Relaxed point defects in Sc2TeS2 (Fddd)

Each is one defect in a periodic cell, named by the atoms that it adds and removes. Nearby atoms may have rearranged, and its site needn't be the most stable one. Unless it was free, the lattice is the bulk crystal's, which may come from another functional.

Sc in place of one Te atom (S24Sc25Te11, charge +5), relaxed in r2SCAN:
60
Lattice="11.4312 0 0 5.7156 0 -11.2972 5.7156 11.36 0" pbc="T T T"
Sc 18.719 4.83 -10.692
Sc 7.131 0.68 -10.603
Sc 12.986 4.732 -10.608
Sc 18.571 8.584 -10.428
S 16.053 0.912 -10.21
S 9.862 4.623 -10.186
S 15.754 4.777 -10.248
S 15.985 8.433 -10.2
S 9.726 8.601 -10.192
S 9.593 1.145 -10.088
Te 12.867 6.769 -8.579
Te 12.816 2.666 -8.55
Sc 15.553 2.832 -8.529
Sc 10.029 6.685 -8.479
Sc 15.702 10.408 -8.504
Te 12.849 10.249 -8.402
Sc 9.999 10.421 -8.359
Te 18.568 10.584 -8.404
Te 18.569 6.194 -8.267
Sc 15.697 6.665 -8.331
Sc 10.1 2.848 -8.241
S 4.63 1.122 -6.745
S 15.472 4.631 -6.712
S 10.267 4.814 -6.668
S 9.744 8.45 -6.66
S 15.967 8.595 -6.654
S 9.657 0.904 -6.636
Sc 12.876 4.765 -6.474
Sc 18.576 8.519 -6.374
Sc 7.129 0.781 -6.244
Sc 4.304 2.838 -4.827
Sc 10.014 6.635 -4.811
Sc 15.746 10.396 -4.799
S 13.091 2.866 -4.66
S 6.922 2.713 -4.607
S 12.65 6.552 -4.627
S 7.394 6.684 -4.603
S 18.35 10.311 -4.596
S 13.107 10.445 -4.521
Sc 12.817 0.892 -3.007
Sc 7.144 4.698 -2.963
Sc 12.853 4.677 -2.943
Sc 12.9 8.509 -2.921
Te 4.235 0.758 -2.78
Te 9.993 1.122 -2.778
Te 10.006 4.562 -2.803
Te 4.273 4.891 -2.79
Te 15.729 8.315 -2.779
Sc 7.163 8.467 -2.761
Te 10.056 8.694 -2.785
Sc 7.138 0.93 -2.661
S 6.904 10.439 -1.093
S 6.889 2.918 -1.015
S 7.396 6.512 -1.04
S 12.674 6.624 -0.991
S 13.088 10.279 -1.013
S 13.027 2.827 -0.904
Sc 4.315 2.792 -0.791
Sc 9.958 6.666 -0.804
Sc 15.694 10.393 -0.771

Sc in place of one Te atom (S24Sc25Te11, charge +4, atomic moments summing to 0.5 μB), relaxed in r2SCAN:
60
Lattice="11.4312 0 0 5.7156 0 -11.2972 5.7156 11.36 0" pbc="T T T"
Sc 7.089 0.799 -10.554
Sc 13.245 4.68 -10.644
Sc 18.519 4.692 -10.57
Sc 18.578 8.555 -10.42
S 15.797 4.785 -10.267
S 15.981 0.868 -10.212
S 9.661 4.578 -10.156
S 15.994 8.435 -10.199
S 9.729 8.576 -10.201
S 9.627 1.096 -10.133
Te 12.867 2.695 -8.582
Te 12.857 6.714 -8.639
Sc 15.698 2.8 -8.52
Sc 10.003 6.636 -8.512
Sc 15.698 10.425 -8.52
Te 12.847 10.251 -8.421
Sc 9.991 10.394 -8.369
Te 18.563 10.575 -8.422
Sc 10.093 2.835 -8.303
Sc 15.69 6.696 -8.305
Te 18.545 6.284 -8.248
S 9.666 0.91 -6.657
S 4.617 1.079 -6.718
S 15.487 4.631 -6.715
S 10.278 4.803 -6.686
S 9.746 8.419 -6.682
S 15.958 8.615 -6.654
Sc 12.887 4.748 -6.483
Sc 18.578 8.555 -6.357
Sc 7.132 0.802 -6.263
Sc 4.302 2.844 -4.835
Sc 10.02 6.624 -4.832
Sc 15.735 10.42 -4.802
S 6.917 2.723 -4.604
S 13.1 2.88 -4.646
S 12.651 6.55 -4.629
S 7.397 6.716 -4.583
S 18.335 10.335 -4.563
S 13.097 10.448 -4.523
Sc 7.14 4.721 -2.967
Sc 12.825 0.923 -2.95
Sc 12.856 4.694 -2.91
Sc 12.908 8.495 -2.897
Te 4.249 0.788 -2.778
Te 9.984 1.12 -2.767
Te 10.004 4.575 -2.805
Te 4.279 4.886 -2.784
Te 15.74 8.328 -2.787
Te 10.057 8.714 -2.821
Sc 7.133 0.925 -2.664
Sc 7.167 8.492 -2.719
S 6.896 10.474 -1.05
S 13.022 2.815 -0.973
S 6.866 2.929 -1.038
S 7.432 6.519 -1.042
S 13.086 10.266 -1.01
S 12.662 6.579 -0.949
Sc 4.284 2.814 -0.767
Sc 10.013 6.71 -0.84
Sc 15.697 10.386 -0.764
